Relaxed point defects in SbIn6As4Te2K (P-4m2)

Each is one defect in a periodic cell, named by the atoms that it adds and removes. Nearby atoms may have rearranged, and its site needn't be the most stable one. Unless it was free, the lattice is the bulk crystal's, which may come from another functional.

K in place of one Sb atom (As20In30K6Sb4Te10, charge -4), loosely relaxed in r2SCAN:
70
Lattice="8.7751 -4.3875 0 4.3875 8.7751 0 4.3875 0 23.1186" pbc="T T T"
K 1.425 0.512 0.682
In 11.443 4.311 1.241
In 6.839 -0.11 1.627
In 11.075 0.053 1.71
In 6.591 4.346 1.683
In 3.856 0.027 2.729
As 6.625 -2.343 3.102
As 10.924 2.296 3.128
As 6.541 2.131 3.187
As 6.548 6.558 3.167
As 2.213 2.294 3.28
In 8.771 2.177 4.642
In 4.334 6.57 4.613
In 8.74 -2.171 4.667
In 8.801 6.492 4.655
In 4.385 2.308 4.813
As 4.366 -0.013 6.216
As 8.712 0.01 6.225
As 8.764 4.342 6.245
As 13.161 4.38 6.187
As 4.369 4.484 6.31
In 2.175 0.002 7.697
In 6.524 0.001 7.733
In 10.895 0.005 7.715
In 6.588 4.408 7.745
In 10.982 4.373 7.685
Te 6.543 -2.221 9.507
Te 10.902 -2.187 9.511
Te 6.523 2.206 9.534
Te 10.916 2.202 9.512
Te 6.55 6.604 9.532
K 13.09 -0.001 11.523
K 8.712 4.387 11.549
K 4.322 -0.004 11.56
K 8.706 -0.006 11.564
K 13.101 4.379 11.575
Te 10.897 -2.196 13.593
Te 6.46 2.212 13.566
Te 10.876 2.178 13.582
Te 6.521 6.574 13.59
Te 10.879 6.579 13.584
In 8.691 -2.186 15.369
In 4.302 2.175 15.416
In 8.658 2.226 15.363
In 13.08 2.157 15.367
In 8.7 6.584 15.418
As 8.66 0.024 16.819
As 13.047 4.371 16.802
As 4.327 -0.01 16.902
As 13.108 -0.009 16.883
As 8.691 4.382 16.889
In 10.86 0.025 18.33
In 15.214 4.327 18.333
In 10.905 4.444 18.419
In 6.546 0 18.456
In 6.518 4.343 18.474
As 10.756 -2.21 19.716
As 10.882 2.203 19.841
As 15.268 2.187 19.894
As 6.386 2.16 19.979
As 10.737 6.604 19.953
In 8.624 -2.285 21.322
In 12.723 -2.816 21.42
In 13.06 2.068 21.4
In 8.681 2.278 21.388
In 8.535 7.229 21.637
Sb 8.985 -0.031 22.947
Sb 13.341 -0.301 22.965
Sb 8.831 4.602 23.006
Sb 13.222 4.306 23.091

K in place of one Sb atom (As20In30K6Sb4Te10, charge +1, atomic moments summing to 0.5 μB), relaxed in r2SCAN:
70
Lattice="8.7751 -4.3875 0 4.3875 8.7751 0 4.3875 0 23.1186" pbc="T T T"
K 0.34 0.007 1.326
In 6.523 -0.005 1.503
In 10.958 0.008 1.56
In 6.54 4.382 1.612
In 10.272 4.393 2.117
In 3.381 0.016 2.524
As 6.539 2.167 3.116
As 6.539 -2.121 3.228
As 10.919 2.129 3.236
As 2.185 2.309 3.247
As 6.563 6.508 3.249
In 8.675 2.153 4.725
In 8.76 -2.179 4.759
In 4.411 2.265 4.753
In 4.37 6.573 4.773
In 8.734 6.552 4.852
As 4.374 0.036 6.243
As 13.149 4.393 6.226
As 8.725 0.002 6.254
As 8.761 4.326 6.262
As 4.393 4.409 6.286
In 2.18 0.013 7.744
In 10.942 -0.002 7.742
In 10.962 4.363 7.745
In 6.543 -0.005 7.778
In 6.586 4.391 7.786
Te 6.558 -2.219 9.496
Te 10.938 -2.189 9.497
Te 6.571 2.189 9.528
Te 10.968 2.181 9.499
Te 6.579 6.603 9.505
K 4.374 -0.007 11.58
K 8.755 -0.006 11.578
K 4.389 4.38 11.575
K 8.76 4.386 11.583
K 13.156 4.376 11.58
Te 10.988 -2.201 13.578
Te 6.573 2.184 13.615
Te 10.964 2.188 13.552
Te 6.59 6.58 13.613
Te 10.951 6.584 13.582
In 8.78 -2.188 15.308
In 8.793 2.21 15.335
In 13.141 2.177 15.328
In 4.38 2.176 15.376
In 8.784 6.596 15.377
As 8.83 0.001 16.795
As 13.155 0.005 16.844
As 8.781 4.383 16.849
As 13.111 4.389 16.782
As 4.384 -0.002 16.89
In 6.665 0.022 18.285
In 6.577 4.391 18.324
In 10.97 4.391 18.341
In 15.265 4.358 18.284
In 10.976 -0.005 18.35
As 10.962 -2.239 19.797
As 6.584 2.194 19.823
As 15.347 2.195 19.832
As 10.972 6.617 19.797
As 10.979 2.198 19.855
In 13.158 -2.834 21.216
In 8.776 7.222 21.224
In 8.775 -2.159 21.277
In 13.18 1.928 21.336
In 8.766 2.448 21.319
Sb 8.59 0.122 22.939
Sb 13.165 4.293 22.946
Sb 13.153 -0.428 22.963
Sb 8.77 4.81 22.963

K in place of one Sb atom (As20In30K6Sb4Te10, charge -1, atomic moments summing to 0.6 μB), loosely relaxed in r2SCAN:
70
Lattice="8.7751 -4.3875 0 4.3875 8.7751 0 4.3875 0 23.1186" pbc="T T T"
K 5.555 7.941 0.739
In 11.311 4.772 1.31
In 6.732 0.054 1.629
In 11.031 0.124 1.623
In 6.606 4.43 1.666
In 3.566 0.057 2.646
As 11.033 2.427 2.99
As 6.58 -2.102 3.215
As 2.208 2.339 3.193
As 6.58 2.255 3.177
As 6.672 6.523 3.352
In 8.872 2.305 4.567
In 8.784 -2.096 4.691
In 4.338 6.665 4.653
In 4.387 2.36 4.753
In 8.88 6.545 4.858
As 4.417 0.089 6.223
As 8.814 0.126 6.15
As 13.202 4.462 6.185
As 8.85 4.354 6.29
As 4.415 4.524 6.253
In 2.222 0.067 7.705
In 6.632 0.092 7.681
In 10.965 0.069 7.703
In 11.062 4.418 7.744
In 6.621 4.45 7.729
Te 6.581 -2.117 9.451
Te 10.93 -2.123 9.473
Te 10.985 2.233 9.518
Te 6.559 2.254 9.497
Te 6.583 6.654 9.485
K 4.338 0.011 11.537
K 8.727 4.4 11.542
K 8.715 0.004 11.566
K 13.117 -0.004 11.566
K 13.111 4.388 11.583
Te 10.873 -2.221 13.596
Te 6.496 2.162 13.647
Te 10.876 2.168 13.603
Te 6.504 6.549 13.641
Te 10.832 6.571 13.631
In 8.666 -2.204 15.356
In 4.273 2.107 15.393
In 13.065 2.11 15.379
In 8.707 2.171 15.4
In 8.669 6.537 15.456
As 13.021 4.352 16.792
As 13.04 -0.083 16.874
As 4.296 -0.042 16.941
As 8.722 -0.031 16.876
As 8.65 4.324 16.937
In 15.164 4.356 18.321
In 10.888 -0.068 18.437
In 6.561 0.032 18.406
In 6.426 4.226 18.431
In 10.892 4.345 18.375
As 15.103 2.128 19.76
As 10.878 6.567 19.811
As 10.843 -2.297 19.902
As 10.864 2.16 19.888
As 6.343 2.104 20.053
In 8.549 7.074 21.055
In 8.638 -2.269 21.37
In 13.033 1.999 21.434
In 8.649 2.362 21.38
In 12.797 -3.075 21.62
Sb 13.247 -0.382 22.988
Sb 8.815 0.057 23.018
Sb 8.8 4.748 22.958
Sb 13.211 4.289 23.09

K in place of one Sb atom (As20In30K6Sb4Te10, charge -3, atomic moments summing to 0.6 μB), loosely relaxed in r2SCAN:
70
Lattice="8.7751 -4.3875 0 4.3875 8.7751 0 4.3875 0 23.1186" pbc="T T T"
K 1.295 -0.485 0.822
In 11.31 4.695 1.328
In 6.806 0.004 1.568
In 11.032 0.123 1.68
In 6.587 4.415 1.707
In 3.865 0.024 2.743
As 10.975 2.42 3.039
As 2.151 2.284 3.134
As 6.561 -2.135 3.205
As 6.525 2.191 3.167
As 6.609 6.532 3.312
In 8.804 2.272 4.576
In 4.317 6.622 4.636
In 8.77 -2.093 4.656
In 4.302 2.341 4.73
In 8.813 6.542 4.826
As 4.365 0.078 6.245
As 8.743 0.102 6.185
As 13.16 4.446 6.17
As 8.794 4.348 6.286
As 4.351 4.498 6.267
In 2.164 0.056 7.702
In 6.565 0.075 7.711
In 10.902 0.052 7.711
In 6.568 4.441 7.724
In 11.016 4.41 7.717
Te 6.563 -2.149 9.483
Te 10.898 -2.138 9.504
Te 10.959 2.232 9.524
Te 6.536 2.255 9.529
Te 6.555 6.642 9.503
K 4.339 0.023 11.53
K 13.11 0.007 11.536
K 8.732 4.404 11.526
K 8.716 0.009 11.557
K 13.112 4.392 11.575
Te 10.899 -2.21 13.585
Te 6.501 2.174 13.613
Te 10.889 2.171 13.59
Te 6.537 6.551 13.6
Te 10.872 6.572 13.605
In 8.695 -2.199 15.361
In 4.298 2.121 15.398
In 13.098 2.107 15.362
In 8.706 2.168 15.391
In 8.702 6.531 15.433
As 13.061 4.345 16.771
As 13.076 -0.071 16.873
As 4.326 -0.048 16.907
As 8.715 -0.022 16.869
As 8.671 4.327 16.913
In 15.206 4.33 18.315
In 10.898 -0.055 18.426
In 6.557 0.034 18.435
In 10.924 4.357 18.358
In 6.462 4.24 18.454
As 15.167 2.134 19.791
As 10.856 6.558 19.82
As 10.864 -2.303 19.851
As 10.889 2.18 19.866
As 6.339 2.122 20.061
In 8.584 7.092 21.201
In 8.656 -2.245 21.33
In 13.055 2.042 21.431
In 8.671 2.361 21.385
In 12.735 -3.058 21.666
Sb 13.329 -0.358 22.938
Sb 8.876 0.046 22.959
Sb 8.811 4.74 23.001
Sb 13.188 4.328 23.09

K in place of one In atom (As20In29K6Sb5Te10, charge -2), relaxed in r2SCAN:
70
Lattice="8.7751 -4.3875 0 4.3875 8.7751 0 4.3875 0 23.1186" pbc="T T T"
Sb 0.005 0.002 0.01
Sb 4.386 -0.018 0.028
Sb 8.768 0.005 0.031
Sb 4.394 4.381 0.027
Sb 8.782 4.408 0.027
In 2.19 -0.008 1.728
In 6.577 0.006 1.736
In 10.968 -0.001 1.724
In 6.586 4.379 1.728
In 10.98 4.398 1.724
As 6.585 -2.189 3.24
As 2.194 2.19 3.232
As 6.573 2.197 3.243
As 10.968 2.198 3.223
As 6.583 6.573 3.234
In 8.779 -2.193 4.728
In 4.38 2.196 4.735
In 8.775 2.205 4.713
In 4.387 6.569 4.714
In 8.775 6.582 4.73
As 4.387 -0.001 6.217
As 8.789 0.015 6.196
As 4.384 4.391 6.223
As 8.776 4.385 6.218
As 13.154 4.372 6.195
In 2.174 0.007 7.691
In 6.603 -0.013 7.686
In 10.962 0.017 7.717
In 6.582 4.386 7.711
In 10.976 4.368 7.709
Te 6.599 -2.206 9.407
Te 10.95 -2.188 9.412
Te 6.594 2.184 9.447
Te 10.969 2.196 9.494
Te 6.566 6.587 9.451
K 4.389 0.002 11.326
K 8.628 4.256 11.62
K 4.531 4.505 11.627
K 8.8 -0.007 11.706
K 13.131 4.382 11.71
Te 10.528 6.571 13.143
Te 11.405 -2.193 13.152
Te 6.721 2.157 13.75
Te 6.448 6.603 13.744
Te 10.969 2.187 13.753
K 8.769 -2.188 14.987
In 4.36 2.135 15.297
In 8.806 6.633 15.295
In 13.119 2.091 15.577
In 8.824 2.291 15.582
As 4.391 -0.003 16.896
As 13.131 -0.146 16.959
As 8.79 0.097 16.984
As 13.152 4.29 16.976
As 8.809 4.53 16.962
In 10.924 0.023 18.446
In 6.611 0.066 18.383
In 15.331 4.315 18.378
In 6.582 4.385 18.389
In 11.021 4.358 18.443
As 10.968 -2.229 19.896
As 15.381 2.166 19.949
As 10.978 6.609 19.898
As 6.563 2.219 19.951
As 10.975 2.192 19.987
In 8.78 -2.191 21.376
In 13.134 -2.178 21.403
In 8.76 2.178 21.423
In 13.187 2.21 21.426
In 8.811 6.567 21.403

In in place of one Te atom (As20In31K5Sb5Te9, charge -1), relaxed in r2SCAN:
70
Lattice="8.7751 -4.3875 0 4.3875 8.7751 0 4.3875 0 23.1186" pbc="T T T"
In 2.189 0.007 1.741
In 6.569 0.003 1.734
In 10.954 -0.021 1.719
In 6.56 4.399 1.698
In 10.971 4.393 1.711
As 6.568 -2.196 3.221
As 2.183 2.194 3.24
As 6.534 2.217 3.204
As 10.959 2.189 3.179
As 6.563 6.572 3.207
In 8.756 2.22 4.666
In 4.359 6.549 4.722
In 8.748 6.595 4.727
In 8.752 -2.195 4.755
In 4.37 2.198 4.779
As 4.319 -0.02 6.247
As 8.821 0.062 6.156
As 13.229 4.346 6.183
As 8.774 4.387 6.208
As 4.307 4.396 6.263
In 6.602 0.029 7.569
In 11.028 4.355 7.627
In 6.547 4.377 7.672
In 10.896 -0.183 7.901
In 2.168 0.188 7.916
Te 7.025 -2.159 9.355
Te 6.337 2.147 9.432
Te 10.903 2.278 9.464
Te 6.711 6.496 9.468
In 10.283 -2.188 9.817
K 13.111 0.072 11.449
K 8.787 4.381 11.435
K 4.362 -0.081 11.502
K 8.651 0.242 11.673
K 13.086 4.157 11.691
Te 10.986 -2.198 13.556
Te 6.58 6.556 13.649
Te 10.956 6.574 13.6
Te 6.547 2.245 13.65
Te 10.955 2.173 13.687
In 8.794 -2.189 15.335
In 4.325 2.201 15.391
In 8.734 2.208 15.414
In 13.171 2.182 15.424
In 8.784 6.581 15.39
As 4.391 -0.002 16.881
As 8.771 -0.012 16.867
As 13.163 -0.007 16.908
As 8.777 4.399 16.9
As 13.17 4.408 16.865
In 6.583 -0.011 18.374
In 10.961 0.002 18.378
In 6.585 4.389 18.394
In 10.982 4.391 18.376
In 15.359 4.393 18.37
As 10.965 -2.193 19.874
As 6.587 2.186 19.873
As 10.971 2.196 19.872
As 15.353 2.204 19.873
As 10.97 6.578 19.88
In 8.775 -2.192 21.392
In 13.161 -2.19 21.382
In 8.779 2.191 21.388
In 13.163 2.193 21.388
In 8.77 6.592 21.385
Sb 4.395 0.008 23.102
Sb 8.766 0.001 23.112
Sb 13.147 -0.001 23.105
Sb 8.753 4.391 23.088
Sb 13.158 4.387 23.101

In in place of one As atom (As19In31K5Sb5Te10, charge -2), relaxed in r2SCAN:
70
Lattice="8.7751 -4.3875 0 4.3875 8.7751 0 4.3875 0 23.1186" pbc="T T T"
In 2.19 -0.069 1.725
In 6.584 -0.002 1.725
In 10.983 0.06 1.72
In 6.576 4.306 1.732
In 10.984 4.464 1.729
In 2.195 2.192 3.225
As 11.003 2.272 3.205
As 6.549 6.497 3.21
As 6.505 -2.158 3.266
As 6.656 2.152 3.27
In 8.734 -2.191 4.747
In 8.842 2.18 4.745
In 8.71 6.586 4.747
In 4.427 2.183 4.754
In 4.386 6.579 4.754
As 4.431 -0.019 6.296
As 8.741 0.011 6.294
As 4.442 4.396 6.282
As 8.779 4.383 6.26
As 13.117 4.375 6.281
In 2.19 0.003 7.71
In 10.98 -0.01 7.71
In 6.587 -0.003 7.81
In 10.957 4.349 7.775
In 6.602 4.421 7.775
Te 10.97 -2.197 9.509
Te 6.603 -2.233 9.57
Te 6.562 2.227 9.571
Te 10.942 2.151 9.554
Te 6.608 6.619 9.555
K 4.394 0.014 11.508
K 8.776 -0.014 11.506
K 4.384 4.395 11.506
K 8.78 4.384 11.519
K 13.177 4.376 11.505
Te 10.969 -2.195 13.613
Te 6.584 2.192 13.628
Te 10.971 2.194 13.616
Te 6.579 6.585 13.62
Te 10.973 6.577 13.617
In 8.776 -2.192 15.382
In 4.383 2.188 15.381
In 8.782 2.198 15.386
In 13.162 2.193 15.384
In 8.776 6.581 15.377
As 4.398 -0.006 16.868
As 8.785 0.004 16.869
As 13.154 -0.006 16.868
As 8.764 4.394 16.868
As 13.162 4.389 16.87
In 6.595 0.011 18.374
In 10.971 -0.001 18.389
In 6.569 4.377 18.374
In 10.961 4.398 18.367
In 15.365 4.377 18.366
As 15.331 2.183 19.847
As 10.996 6.593 19.847
As 11.006 -2.21 19.855
As 6.583 2.195 19.877
As 10.936 2.209 19.855
In 8.776 6.587 21.329
In 8.813 -2.201 21.368
In 13.176 -2.192 21.424
In 8.764 2.199 21.424
In 13.128 2.206 21.369
Sb 8.777 -0.038 23.083
Sb 13.168 0.04 23.084
Sb 8.784 4.437 23.074
Sb 13.167 4.39 23.105
Sb 8.777 8.733 23.074

In in place of one As atom (As19In31K5Sb5Te10, charge -1, atomic moments summing to 0.6 μB), relaxed in r2SCAN:
70
Lattice="8.7751 -4.3875 0 4.3875 8.7751 0 4.3875 0 23.1186" pbc="T T T"
In 2.225 -0.085 1.712
In 6.584 -0.003 1.705
In 10.949 0.08 1.708
In 6.575 4.315 1.718
In 10.983 4.46 1.721
In 2.19 2.194 3.192
As 10.976 2.276 3.205
As 6.574 6.494 3.209
As 6.571 -2.156 3.255
As 6.597 2.154 3.251
In 8.804 2.191 4.741
In 4.385 6.581 4.732
In 8.75 6.574 4.74
In 8.746 -2.168 4.833
In 4.425 2.159 4.827
As 4.424 -0.045 6.306
As 8.74 0.038 6.31
As 4.422 4.404 6.27
As 8.777 4.383 6.255
As 13.124 4.364 6.277
In 2.184 -0.009 7.729
In 10.979 0 7.734
In 6.582 -0.001 7.828
In 6.598 4.412 7.771
In 10.951 4.352 7.779
Te 10.967 -2.199 9.501
Te 6.602 6.599 9.542
Te 6.599 -2.23 9.558
Te 6.563 2.227 9.559
Te 10.948 2.165 9.551
K 4.39 0.01 11.55
K 13.156 0.009 11.548
K 13.177 4.374 11.542
K 8.779 -0.015 11.554
K 8.775 4.381 11.564
Te 10.972 -2.194 13.609
Te 6.588 2.19 13.627
Te 10.972 2.195 13.617
Te 6.578 6.583 13.619
Te 10.974 6.575 13.613
In 8.779 -2.192 15.377
In 4.386 2.191 15.378
In 8.784 2.195 15.386
In 13.162 2.192 15.383
In 8.778 6.58 15.373
As 4.401 -0.005 16.862
As 8.785 0 16.87
As 13.157 -0.004 16.869
As 8.765 4.393 16.865
As 13.165 4.39 16.866
In 6.594 0.01 18.368
In 10.972 -0.001 18.381
In 6.572 4.378 18.368
In 10.963 4.398 18.352
In 15.368 4.378 18.351
As 11.008 -2.212 19.849
As 10.938 2.211 19.849
As 15.339 2.189 19.842
As 10.992 6.587 19.841
As 6.584 2.195 19.877
In 8.811 -2.211 21.342
In 13.132 2.217 21.343
In 8.778 6.586 21.322
In 13.176 -2.198 21.412
In 8.768 2.205 21.411
Sb 8.786 -0.047 23.059
Sb 13.159 0.05 23.061
Sb 8.772 4.436 23.082
Sb 13.168 4.391 23.097
Sb 8.785 8.736 23.086

In in place of one Sb atom (As20In31K5Sb4Te10, charge -2), relaxed in r2SCAN:
70
Lattice="8.7751 -4.3875 0 4.3875 8.7751 0 4.3875 0 23.1186" pbc="T T T"
In 8.777 -4.381 0.014
Sb 4.409 -0.013 0.031
Sb 8.757 4.408 0.029
In 2.117 0.006 1.684
In 6.624 -0.016 1.714
In 10.97 -0.002 1.725
In 6.539 4.4 1.709
In 11.05 4.372 1.683
As 6.557 -2.203 3.244
As 2.223 2.193 3.249
As 6.579 2.193 3.227
As 10.935 2.189 3.25
As 6.6 6.584 3.246
In 8.773 -2.191 4.7
In 4.395 2.21 4.739
In 8.762 2.18 4.74
In 4.384 6.575 4.701
In 8.773 6.58 4.745
As 13.163 4.386 6.225
As 4.381 0.008 6.25
As 8.762 -0.016 6.252
As 4.399 4.401 6.254
As 8.782 4.378 6.254
In 2.184 0.006 7.725
In 6.572 -0.007 7.736
In 10.968 -0.003 7.723
In 6.59 4.392 7.739
In 10.98 4.378 7.728
Te 6.578 -2.202 9.515
Te 10.964 -2.191 9.51
Te 6.582 2.192 9.517
Te 10.977 2.186 9.512
Te 6.585 6.59 9.514
K 4.386 0.002 11.555
K 8.773 0.003 11.561
K 13.161 0 11.557
K 8.777 4.385 11.555
K 13.163 4.385 11.563
Te 10.964 -2.2 13.604
Te 6.567 2.198 13.61
Te 10.967 2.197 13.603
Te 6.591 6.578 13.604
Te 10.972 6.584 13.605
In 8.774 -2.192 15.389
In 4.375 2.181 15.393
In 8.768 2.207 15.382
In 13.166 2.184 15.379
In 8.782 6.594 15.392
As 4.387 -0.001 16.896
As 8.762 0.011 16.86
As 13.149 -0.007 16.865
As 8.784 4.398 16.867
As 13.17 4.379 16.859
In 6.592 -0.002 18.41
In 10.951 0.003 18.382
In 6.579 4.389 18.364
In 10.984 4.387 18.384
In 15.342 4.39 18.407
As 10.973 -2.173 19.872
As 6.592 2.218 19.861
As 10.967 2.194 19.884
As 15.34 2.173 19.861
As 10.962 6.562 19.875
In 13.181 -2.296 21.419
In 8.775 -2.188 21.399
In 8.769 2.174 21.417
In 13.162 2.219 21.418
In 8.75 6.697 21.42
Sb 13.185 -0.012 23.086
Sb 8.752 4.406 23.082

In in place of one Sb atom (As20In31K5Sb4Te10, charge -1, atomic moments summing to 0.5 μB), relaxed in r2SCAN:
70
Lattice="8.7751 -4.3875 0 4.3875 8.7751 0 4.3875 0 23.1186" pbc="T T T"
Sb 4.325 -0.001 0.018
Sb 8.837 4.396 0.02
In 6.573 0.006 1.705
In 10.967 0.001 1.718
In 6.586 4.379 1.701
In 2.085 -0.071 1.775
In 11.076 4.453 1.778
As 2.204 2.186 3.23
As 6.578 2.193 3.226
As 10.952 2.2 3.234
As 6.557 -2.145 3.285
As 6.6 6.529 3.284
In 8.786 -2.171 4.733
In 4.387 2.199 4.736
In 8.767 2.191 4.739
In 4.373 6.558 4.735
In 8.771 6.58 4.789
As 13.162 4.388 6.221
As 4.378 0.015 6.259
As 8.772 0.006 6.256
As 4.388 4.38 6.258
As 8.782 4.371 6.262
In 2.178 0.006 7.735
In 6.577 -0.001 7.742
In 10.967 -0.004 7.744
In 6.583 4.384 7.745
In 10.984 4.38 7.737
Te 6.579 -2.197 9.507
Te 10.954 -2.196 9.516
Te 6.582 2.191 9.517
Te 10.982 2.191 9.512
Te 6.577 6.585 9.504
K 4.385 0 11.559
K 8.77 -0.002 11.57
K 13.16 -0.001 11.564
K 8.776 4.384 11.559
K 13.16 4.383 11.573
Te 10.969 -2.196 13.612
Te 6.563 2.197 13.609
Te 10.968 2.196 13.601
Te 6.6 6.576 13.603
Te 10.969 6.583 13.611
In 8.775 -2.191 15.38
In 4.378 2.182 15.393
In 8.766 2.211 15.366
In 13.171 2.179 15.361
In 8.781 6.593 15.392
As 8.765 0.019 16.846
As 13.17 4.371 16.844
As 4.387 0 16.899
As 13.158 0 16.865
As 8.777 4.392 16.867
In 6.601 0.011 18.387
In 10.953 0.027 18.352
In 6.58 4.39 18.369
In 10.985 4.363 18.353
In 15.335 4.378 18.386
As 10.937 -2.161 19.825
As 11.005 6.551 19.826
As 6.57 2.212 19.877
As 10.971 2.195 19.89
As 15.367 2.18 19.878
In 13.101 -2.288 21.361
In 8.778 -2.189 21.389
In 8.762 2.201 21.405
In 13.175 2.193 21.408
In 8.839 6.682 21.359
In 13.159 -4.385 23.102
Sb 13.159 -0.041 23.09
Sb 8.774 4.433 23.088

Te in place of one Sb atom (As40In60K10Sb9Te21, charge +1), relaxed in r2SCAN:
140
Lattice="-4.3875 13.1626 0 -13.1626 -4.3875 0 4.3875 0 23.1186" pbc="T T T"
Sb -13.157 -0.01 0.019
Sb -8.755 0.009 0
Te 0.001 0.001 0
Sb -13.154 4.37 -0.002
Sb -8.774 4.388 0
Sb -4.394 4.404 0.001
Sb -8.795 8.767 -0.001
Sb -4.391 8.785 0.02
In -10.945 0.011 1.726
In -6.565 0.003 1.734
In -15.341 4.381 1.724
In -10.962 4.389 1.73
In -6.587 4.389 1.73
In -2.207 4.397 1.725
In -10.983 8.775 1.735
In -6.605 8.765 1.725
In -2.275 0 1.797
In -15.273 8.774 1.797
As -10.98 -2.178 3.241
As -6.582 -2.193 3.233
As -10.969 2.196 3.236
As -6.58 2.195 3.234
As -2.182 2.21 3.241
As -15.368 6.566 3.244
As -10.97 6.581 3.234
As -6.583 6.581 3.236
As -2.194 6.582 3.236
As -6.571 10.953 3.242
In -8.771 -2.193 4.747
In -13.163 2.193 4.743
In -8.776 2.194 4.742
In -4.394 2.192 4.746
In -13.156 6.583 4.747
In -8.776 6.581 4.744
In -4.39 6.581 4.742
In -8.781 10.967 4.748
In 0 2.191 4.766
In -4.39 10.971 4.767
As -13.163 0.002 6.242
As -8.78 0.001 6.235
As -4.388 -0.002 6.236
As -13.166 4.387 6.234
As -8.774 4.387 6.236
As -4.384 4.387 6.234
As -13.163 8.777 6.237
As -8.77 8.774 6.237
As -4.386 8.771 6.241
As 0.001 0 6.252
In -10.968 0 7.741
In -6.585 0 7.734
In -2.2 0.001 7.742
In -10.969 4.39 7.733
In -6.58 4.384 7.735
In -2.195 4.391 7.739
In -15.35 8.774 7.746
In -10.966 8.78 7.734
In -6.579 8.774 7.741
In -2.192 8.777 7.74
Te -10.97 -2.192 9.503
Te -6.584 -2.192 9.496
Te -10.966 2.199 9.496
Te -6.58 2.191 9.497
Te -2.194 2.198 9.499
Te -10.973 6.586 9.493
Te -6.58 6.578 9.497
Te -2.196 6.584 9.5
Te -6.577 10.97 9.499
Te -2.192 10.968 9.504
K -8.776 -0.002 11.56
K -4.384 -0.004 11.559
K 0 0.009 11.563
K -13.161 4.385 11.559
K -8.776 4.398 11.565
K -4.385 4.377 11.555
K -0.002 4.388 11.556
K -13.162 8.764 11.557
K -8.777 8.776 11.558
K -4.388 8.775 11.559
Te -10.97 -2.198 13.617
Te -6.583 -2.204 13.618
Te -10.968 2.189 13.625
Te -6.581 2.185 13.626
Te -2.194 2.186 13.624
Te -10.967 6.576 13.62
Te -6.578 6.58 13.621
Te -2.195 6.573 13.624
Te -6.58 10.965 13.619
Te -2.194 10.962 13.617
In -8.777 -2.19 15.376
In -4.389 -2.189 15.377
In -8.775 2.198 15.385
In -4.386 2.195 15.385
In 0.002 2.196 15.379
In -13.162 6.576 15.375
In -8.773 6.585 15.379
In -4.388 6.58 15.386
In -0.001 6.582 15.384
In -4.387 10.967 15.379
As -8.776 -0.001 16.882
As -4.389 -0.001 16.885
As -0.005 0 16.878
As -8.775 4.394 16.884
As -4.386 4.387 16.886
As 0 4.386 16.883
As -13.163 8.774 16.87
As -8.772 8.78 16.878
As -4.387 8.777 16.884
As 0 8.777 16.884
In -10.969 0.006 18.371
In -6.584 0.007 18.373
In -2.195 0 18.377
In 2.194 0 18.353
In -10.969 4.381 18.373
In -6.581 4.387 18.376
In -2.192 4.387 18.378
In -10.97 8.775 18.354
In -6.581 8.775 18.376
In -2.194 8.767 18.375
As -6.566 -2.205 19.877
As -10.969 2.193 19.888
As -6.581 2.192 19.885
As -2.195 2.192 19.883
As 2.178 2.183 19.876
As -10.954 6.592 19.878
As -6.579 6.581 19.881
As -2.194 6.581 19.887
As -6.582 10.968 19.884
As -2.21 10.979 19.877
In -8.777 -2.11 21.321
In -0.002 10.887 21.323
In -4.381 -2.179 21.396
In -8.774 2.179 21.386
In -4.388 2.201 21.389
In -0.01 2.217 21.392
In -8.764 6.558 21.39
In -4.388 6.575 21.389
In -0.002 6.595 21.387
In -4.397 10.955 21.395
Sb 0.012 0.005 23.099
Sb -8.783 8.768 23.099
